Relaxed structures from a DFT study of NH2 adsorbed on bare Pd(111)

They can include metastable forms and reference structures, such as a clean host or a free molecule. Learned potentials proposed many of the starting structures, and made any amorphous part.

A slab (H2NPd64), relaxed in r2SCAN+rVV10 with the first 32 atoms held:
67
Lattice="11.0037 0 0 -5.5019 9.5295 0 0 0 24" pbc="T T F"
Pd 0 1.589 5
Pd 2.751 1.589 5
Pd 5.503 1.589 5
Pd 8.254 1.589 5
Pd -1.375 3.971 5
Pd 1.375 3.971 5
Pd 4.127 3.971 5
Pd 6.878 3.971 5
Pd -2.751 6.354 5
Pd 0 6.354 5
Pd 2.751 6.354 5
Pd 5.503 6.354 5
Pd -4.127 8.736 5
Pd -1.375 8.736 5
Pd 1.375 8.736 5
Pd 4.127 8.736 5
Pd 1.375 0.794 7.246
Pd 4.127 0.794 7.246
Pd 6.878 0.794 7.246
Pd 9.629 0.794 7.246
Pd 0 3.177 7.246
Pd 2.751 3.177 7.246
Pd 5.503 3.177 7.246
Pd 8.254 3.177 7.246
Pd -1.375 5.559 7.246
Pd 1.375 5.559 7.246
Pd 4.127 5.559 7.246
Pd 6.878 5.559 7.246
Pd -2.751 7.942 7.246
Pd 0 7.942 7.246
Pd 2.751 7.942 7.246
Pd 5.503 7.942 7.246
Pd 2.74 0.008 9.471
Pd 5.507 0.008 9.47
Pd 1.372 2.391 9.476
Pd 4.125 2.389 9.476
Pd 6.875 2.39 9.474
Pd 9.625 2.379 9.459
Pd -2.755 4.772 9.483
Pd 0.003 4.771 9.483
Pd 2.75 4.772 9.48
Pd 5.499 4.773 9.48
Pd -4.106 7.135 9.539
Pd -1.377 7.149 9.482
Pd 1.349 7.135 9.538
Pd 4.123 7.144 9.485
Pd 2.749 9.524 9.474
Pd 5.5 9.524 9.475
Pd 0.003 1.598 11.727
Pd 2.749 1.616 11.734
Pd 5.505 1.615 11.732
Pd 8.254 1.596 11.724
Pd -1.375 3.923 11.682
Pd 1.383 3.981 11.74
Pd 4.124 3.991 11.737
Pd 6.868 3.978 11.732
Pd 4.129 8.746 11.742
Pd -1.374 8.811 11.695
Pd 1.395 8.775 11.745
Pd -2.777 6.403 11.812
Pd 0.017 6.401 11.819
Pd 2.756 6.368 11.754
Pd 5.493 6.37 11.756
Pd -4.145 8.777 11.753
N -1.387 6.275 13.3
H -1.39 5.428 13.861
H -1.388 7.082 13.919

A slab (H2NPd64), relaxed in r2SCAN+rVV10 with the first 32 atoms held:
67
Lattice="11.0037 0 0 -5.5019 9.5295 0 0 0 24" pbc="T T F"
Pd 0 1.589 5
Pd 2.751 1.589 5
Pd 5.503 1.589 5
Pd 8.254 1.589 5
Pd -1.375 3.971 5
Pd 1.375 3.971 5
Pd 4.127 3.971 5
Pd 6.878 3.971 5
Pd -2.751 6.354 5
Pd 0 6.354 5
Pd 2.751 6.354 5
Pd 5.503 6.354 5
Pd -4.127 8.736 5
Pd -1.375 8.736 5
Pd 1.375 8.736 5
Pd 4.127 8.736 5
Pd 1.375 0.794 7.246
Pd 4.127 0.794 7.246
Pd 6.878 0.794 7.246
Pd 9.629 0.794 7.246
Pd 0 3.177 7.246
Pd 2.751 3.177 7.246
Pd 5.503 3.177 7.246
Pd 8.254 3.177 7.246
Pd -1.375 5.559 7.246
Pd 1.375 5.559 7.246
Pd 4.127 5.559 7.246
Pd 6.878 5.559 7.246
Pd -2.751 7.942 7.246
Pd 0 7.942 7.246
Pd 2.751 7.942 7.246
Pd 5.503 7.942 7.246
Pd -0.002 0.007 9.483
Pd 2.755 0.007 9.483
Pd 5.503 0.007 9.48
Pd 8.251 0.008 9.48
Pd -1.353 2.37 9.54
Pd 1.375 2.384 9.482
Pd 4.103 2.37 9.537
Pd 6.876 2.379 9.486
Pd -0.009 4.773 9.472
Pd 2.758 4.773 9.47
Pd 5.502 4.759 9.474
Pd 8.253 4.759 9.475
Pd 6.876 7.144 9.459
Pd -1.377 7.155 9.476
Pd 1.375 7.153 9.476
Pd 4.126 7.154 9.474
Pd 1.379 4.047 11.695
Pd 4.15 4.01 11.744
Pd 6.884 3.98 11.742
Pd -2.745 6.361 11.728
Pd 0.002 6.381 11.734
Pd 2.757 6.379 11.732
Pd 5.507 6.36 11.724
Pd -4.123 8.688 11.683
Pd -1.365 8.745 11.74
Pd 4.121 8.742 11.732
Pd 1.377 8.755 11.737
Pd -0.019 1.637 11.814
Pd 2.773 1.636 11.818
Pd 5.511 1.603 11.753
Pd 8.248 1.605 11.756
Pd -1.39 4.011 11.753
N 1.374 1.514 13.302
H 1.37 0.669 13.864
H 1.377 2.322 13.918

A slab (H2NPd64), relaxed in r2SCAN+rVV10 with the first 32 atoms held:
67
Lattice="11.0037 0 0 -5.5019 9.5295 0 0 0 24" pbc="T T F"
Pd 0 1.589 5
Pd 2.751 1.589 5
Pd 5.503 1.589 5
Pd 8.254 1.589 5
Pd -1.375 3.971 5
Pd 1.375 3.971 5
Pd 4.127 3.971 5
Pd 6.878 3.971 5
Pd -2.751 6.354 5
Pd 0 6.354 5
Pd 2.751 6.354 5
Pd 5.503 6.354 5
Pd -4.127 8.736 5
Pd -1.375 8.736 5
Pd 1.375 8.736 5
Pd 4.127 8.736 5
Pd 1.375 0.794 7.246
Pd 4.127 0.794 7.246
Pd 6.878 0.794 7.246
Pd 9.629 0.794 7.246
Pd 0 3.177 7.246
Pd 2.751 3.177 7.246
Pd 5.503 3.177 7.246
Pd 8.254 3.177 7.246
Pd -1.375 5.559 7.246
Pd 1.375 5.559 7.246
Pd 4.127 5.559 7.246
Pd 6.878 5.559 7.246
Pd -2.751 7.942 7.246
Pd 0 7.942 7.246
Pd 2.751 7.942 7.246
Pd 5.503 7.942 7.246
Pd 2.753 -0.001 9.476
Pd -1.375 2.381 9.479
Pd 1.376 2.383 9.476
Pd 4.129 2.381 9.476
Pd 6.881 2.381 9.478
Pd -2.749 4.764 9.477
Pd 0.002 4.768 9.48
Pd 2.752 4.767 9.477
Pd 5.505 4.763 9.478
Pd -4.124 7.146 9.477
Pd -1.371 7.146 9.479
Pd 4.129 7.145 9.477
Pd 1.378 7.159 9.508
Pd -5.5 9.528 9.476
Pd 0.006 9.527 9.498
Pd 2.748 9.526 9.501
Pd 0.014 1.583 11.735
Pd 2.76 1.583 11.737
Pd 5.505 1.592 11.73
Pd 8.272 1.583 11.739
Pd -1.364 3.963 11.733
Pd 1.387 3.958 11.733
Pd 4.14 3.961 11.733
Pd 6.891 3.963 11.735
Pd -2.74 6.343 11.731
Pd 0.013 6.339 11.745
Pd 2.772 6.331 11.735
Pd 5.516 6.345 11.735
Pd -4.114 8.727 11.733
Pd -1.381 8.732 11.731
Pd 4.156 8.729 11.731
Pd 1.394 8.725 11.824
N 1.315 8.74 13.786
H 2.248 8.942 14.15
H 0.721 9.51 14.097

A slab (H2NPd64), relaxed in rev-vdW-DF2 with the first 32 atoms held:
67
Lattice="11.0752 0 0 -5.5376 9.5914 0 0 0 24.156" pbc="T T F"
Pd 0 1.599 5.033
Pd 2.769 1.599 5.033
Pd 5.539 1.599 5.033
Pd 8.308 1.599 5.033
Pd -1.384 3.997 5.033
Pd 1.384 3.997 5.033
Pd 4.154 3.997 5.033
Pd 6.923 3.997 5.033
Pd -2.769 6.395 5.033
Pd 0 6.395 5.033
Pd 2.769 6.395 5.033
Pd 5.539 6.395 5.033
Pd -4.154 8.793 5.033
Pd -1.384 8.793 5.033
Pd 1.384 8.793 5.033
Pd 4.154 8.793 5.033
Pd 1.384 0.799 7.293
Pd 4.154 0.799 7.293
Pd 6.923 0.799 7.293
Pd 9.692 0.799 7.293
Pd 0 3.198 7.293
Pd 2.769 3.198 7.293
Pd 5.539 3.198 7.293
Pd 8.308 3.198 7.293
Pd -1.384 5.595 7.293
Pd 1.384 5.595 7.293
Pd 4.154 5.595 7.293
Pd 6.923 5.595 7.293
Pd -2.769 7.994 7.293
Pd 0 7.994 7.293
Pd 2.769 7.994 7.293
Pd 5.539 7.994 7.293
Pd 2.762 0.004 9.518
Pd 5.544 0.001 9.546
Pd 11.068 0.004 9.535
Pd 1.378 2.403 9.534
Pd 4.157 2.395 9.537
Pd 6.926 2.397 9.54
Pd 9.686 2.401 9.542
Pd -2.766 4.794 9.54
Pd 2.771 4.787 9.53
Pd 5.541 4.794 9.537
Pd -4.149 7.193 9.537
Pd -1.382 7.189 9.546
Pd 1.384 7.194 9.542
Pd 4.162 7.197 9.53
Pd 0.001 4.823 9.593
Pd 2.746 9.578 9.593
Pd 0.012 1.592 11.808
Pd 2.779 1.594 11.802
Pd 5.55 1.601 11.81
Pd 8.326 1.593 11.816
Pd -1.369 3.982 11.816
Pd 1.415 3.962 11.818
Pd 4.179 3.98 11.808
Pd 6.941 3.986 11.806
Pd -2.764 6.383 11.811
Pd 2.842 6.353 11.764
Pd 5.565 6.381 11.808
Pd -4.144 8.787 11.802
Pd -1.425 8.816 11.75
Pd 4.199 8.783 11.818
Pd 0.033 6.357 11.893
Pd 1.434 8.784 11.894
N 0.645 7.622 13.393
H 1.354 7.211 14.008
H -0.093 8.046 13.963

A slab (H2NPd64), relaxed in vdW-DF2 with the first 32 atoms held:
67
Lattice="11.5682 0 0 -5.7841 10.0183 0 0 0 25.2312" pbc="T T F"
Pd 0 1.671 5.256
Pd 2.892 1.671 5.256
Pd 5.785 1.671 5.256
Pd 8.677 1.671 5.256
Pd -1.446 4.175 5.256
Pd 1.445 4.175 5.256
Pd 4.339 4.175 5.256
Pd 7.231 4.175 5.256
Pd -2.892 6.68 5.256
Pd 0 6.68 5.256
Pd 2.892 6.68 5.256
Pd 5.785 6.68 5.256
Pd -4.339 9.184 5.256
Pd -1.446 9.184 5.256
Pd 1.445 9.184 5.256
Pd 4.339 9.184 5.256
Pd 1.445 0.835 7.618
Pd 4.339 0.835 7.618
Pd 7.231 0.835 7.618
Pd 10.123 0.835 7.618
Pd 0 3.34 7.618
Pd 2.892 3.34 7.618
Pd 5.785 3.34 7.618
Pd 8.677 3.34 7.618
Pd -1.446 5.844 7.618
Pd 1.445 5.844 7.618
Pd 4.339 5.844 7.618
Pd 7.231 5.844 7.618
Pd -2.892 8.349 7.618
Pd 0 8.349 7.618
Pd 2.892 8.349 7.618
Pd 5.785 8.349 7.618
Pd 2.888 0.003 9.931
Pd 2.899 4.993 9.948
Pd 4.356 7.516 9.948
Pd 11.562 0.002 9.955
Pd -1.448 2.506 9.966
Pd 1.441 2.509 9.955
Pd 4.35 2.495 9.957
Pd 7.241 2.497 9.962
Pd -2.88 5.004 9.963
Pd 0.008 5.04 10.034
Pd 5.796 5.003 9.956
Pd -4.324 7.509 9.958
Pd -1.435 7.504 9.968
Pd 1.45 7.512 9.966
Pd 0.015 10.014 9.969
Pd 2.87 9.996 10.034
Pd 0.028 1.654 12.329
Pd 2.916 1.659 12.32
Pd 5.814 1.66 12.334
Pd 8.715 1.651 12.344
Pd 1.502 4.123 12.347
Pd 4.39 4.142 12.328
Pd -1.41 4.15 12.345
Pd 7.273 4.15 12.326
Pd 3.007 6.613 12.273
Pd -2.868 6.659 12.334
Pd 5.839 6.651 12.328
Pd -4.316 9.169 12.321
Pd -1.496 9.213 12.255
Pd 4.411 9.161 12.347
Pd 0.058 6.614 12.44
Pd 1.532 9.167 12.44
N 0.696 7.948 13.957
H -0.038 8.37 14.523
H 1.392 7.544 14.581

A slab (H2NPd64), relaxed in RPBE with the first 32 atoms held:
67
Lattice="11.2557 0 0 -5.6278 9.7477 0 0 0 24.5496" pbc="T T F"
Pd 0 1.625 5.114
Pd 2.814 1.625 5.114
Pd 5.629 1.625 5.114
Pd 8.443 1.625 5.114
Pd -1.406 4.062 5.114
Pd 1.407 4.062 5.114
Pd 4.221 4.062 5.114
Pd 7.036 4.062 5.114
Pd -2.814 6.5 5.114
Pd 0 6.5 5.114
Pd 2.814 6.5 5.114
Pd 5.629 6.5 5.114
Pd -4.221 8.936 5.114
Pd -1.407 8.936 5.114
Pd 1.407 8.936 5.114
Pd 4.221 8.936 5.114
Pd 1.407 0.812 7.412
Pd 4.221 0.812 7.412
Pd 7.035 0.812 7.412
Pd 9.85 0.812 7.412
Pd 0 3.25 7.412
Pd 2.814 3.25 7.412
Pd 5.629 3.25 7.412
Pd 8.443 3.25 7.412
Pd -1.407 5.686 7.412
Pd 1.406 5.686 7.412
Pd 4.221 5.686 7.412
Pd 7.035 5.686 7.412
Pd -2.814 8.124 7.412
Pd 0 8.124 7.412
Pd 2.814 8.124 7.412
Pd 5.629 8.124 7.412
Pd 2.806 0.005 9.668
Pd 5.634 0.001 9.701
Pd 11.245 0.005 9.686
Pd 1.397 2.444 9.686
Pd 4.223 2.433 9.688
Pd 7.037 2.436 9.692
Pd 9.841 2.442 9.696
Pd -2.811 4.873 9.693
Pd 2.815 4.864 9.68
Pd 5.631 4.872 9.688
Pd -4.216 7.311 9.689
Pd -1.404 7.305 9.701
Pd 1.405 7.313 9.697
Pd 4.23 7.315 9.68
Pd 0 4.906 9.753
Pd 2.787 9.732 9.753
Pd 2.894 6.453 11.944
Pd -1.46 8.967 11.931
Pd 0.008 1.621 11.994
Pd 2.819 1.623 11.986
Pd 5.637 1.629 11.997
Pd 8.457 1.617 12.004
Pd 1.437 4.028 12.005
Pd 4.246 4.045 11.993
Pd -1.393 4.052 12.005
Pd 7.054 4.051 11.992
Pd -2.812 6.489 11.997
Pd 5.656 6.486 11.993
Pd -4.216 8.933 11.987
Pd 4.266 8.927 12.005
Pd 0.037 6.468 12.104
Pd 1.453 8.92 12.104
N 0.663 7.741 13.619
H 1.368 7.333 14.236
H -0.07 8.163 14.191
